Relaxed structures: La2PdSb2

One point defect at a time was put into La2PdSb2: La vacancy (site 1 of 2); Pd interstitial. The perfect cell has 40 atoms. Its lattice was held, and the atoms relaxed.

La2PdSb2 (P63mc), relaxed in PBEsol:
{"group": "P6_3mc", "cell": {"a": 4.598, "c": 15.355}, "sites": [["La", "2b", "1/3", "2/3", 0.0013], ["La", "2b", "1/3", "2/3", 0.2614], ["Pd", "2a", 0, 0, 0.1155], ["Sb", "2a", 0, 0, 0.3843], ["Sb", "2b", "1/3", "2/3", 0.6381]]}

A neutral La vacancy (site 1 of 2) in La2PdSb2 (P63mc), 40-atom cell, relaxed in PBEsol (doubtful: the cells may differ in a second way, such as a distortion that only some of them made, so their differences needn't come from the stated change):
{"group": "P3m1", "cell": {"a": 9.195, "c": 15.355}, "sites": [["La", "1a", 0, 0, 0.2551], ["La", "1c", "2/3", "1/3", 0.5021], ["La", "1c", "2/3", "1/3", 0.7705], ["La", "3d", 0.0211, 0.5106, 0.9972], ["La", "3d", 0.1568, 0.3136, 0.7662], ["La", "3d", 0.1699, 0.3399, 0.5002], ["La", "3d", 0.5038, 0.0076, 0.2567], ["Pd", "1b", "1/3", "2/3", 0.1348], ["Pd", "1b", "1/3", "2/3", 0.6719], ["Pd", "3d", 0.3334, 0.1667, 0.6423], ["Pd", "3d", 0.3364, 0.1682, 0.0901], ["Sb", "1a", 0, 0, 0.6226], ["Sb", "1b", "1/3", "2/3", 0.3731], ["Sb", "1b", "1/3", "2/3", 0.8611], ["Sb", "1c", "2/3", "1/3", 0.1257], ["Sb", "3d", 0.0025, 0.5013, 0.6319], ["Sb", "3d", 0.1628, 0.3256, 0.1319], ["Sb", "3d", 0.3238, 0.1619, 0.8977], ["Sb", "3d", 0.3331, 0.1666, 0.3812]]}

A neutral Pd interstitial in La2PdSb2 (P63mc), 40-atom cell, relaxed in PBEsol (doubtful: the cells may differ in a second way, such as a distortion that only some of them made, so their differences needn't come from the stated change):
41
Lattice="9.195 0 0 -4.5975 7.9631 0 0 0 15.3554" pbc="T T T"
Pd 6.872 3.981 1.378
Pd 4.579 7.954 1.378
Pd 4.593 0.005 1.95
Pd 2.308 3.994 1.888
Sb 6.897 1.335 1.967
Sb 4.62 5.329 2.002
Sb 2.275 1.314 2.053
Sb -0.03 5.306 2.053
La -0.06 2.627 3.854
La 4.649 2.707 3.942
La 2.364 6.666 3.942
La -2.351 6.613 3.97
Sb 4.606 0.012 5.695
Sb 2.288 3.983 5.798
Sb 0.008 0.02 5.871
Sb -2.284 3.99 5.871
Pd 0.003 2.663 6.791
La 2.467 1.309 7.698
La 6.76 1.256 7.727
La 4.561 5.295 7.712
La 0.062 5.475 7.698
Sb 0.053 2.692 9.539
Sb -2.27 6.66 9.607
Sb 4.596 2.679 9.695
Sb 2.313 6.633 9.695
Pd 0.014 0.022 9.78
Pd -2.279 3.994 9.78
Pd 4.629 0.026 10.269
Pd 2.32 4.001 10.292
La 2.194 1.274 11.689
La 7.011 1.401 11.696
La -0.105 5.256 11.689
La 4.711 5.382 11.717
Sb 4.63 0.026 13.31
Sb 2.326 4.005 13.316
Sb 6.879 3.979 13.698
Sb 4.58 7.961 13.698
La 4.498 2.6 15.315
La 0.115 2.728 15.321
La 2.195 6.588 15.315
La -2.173 6.716 15.321
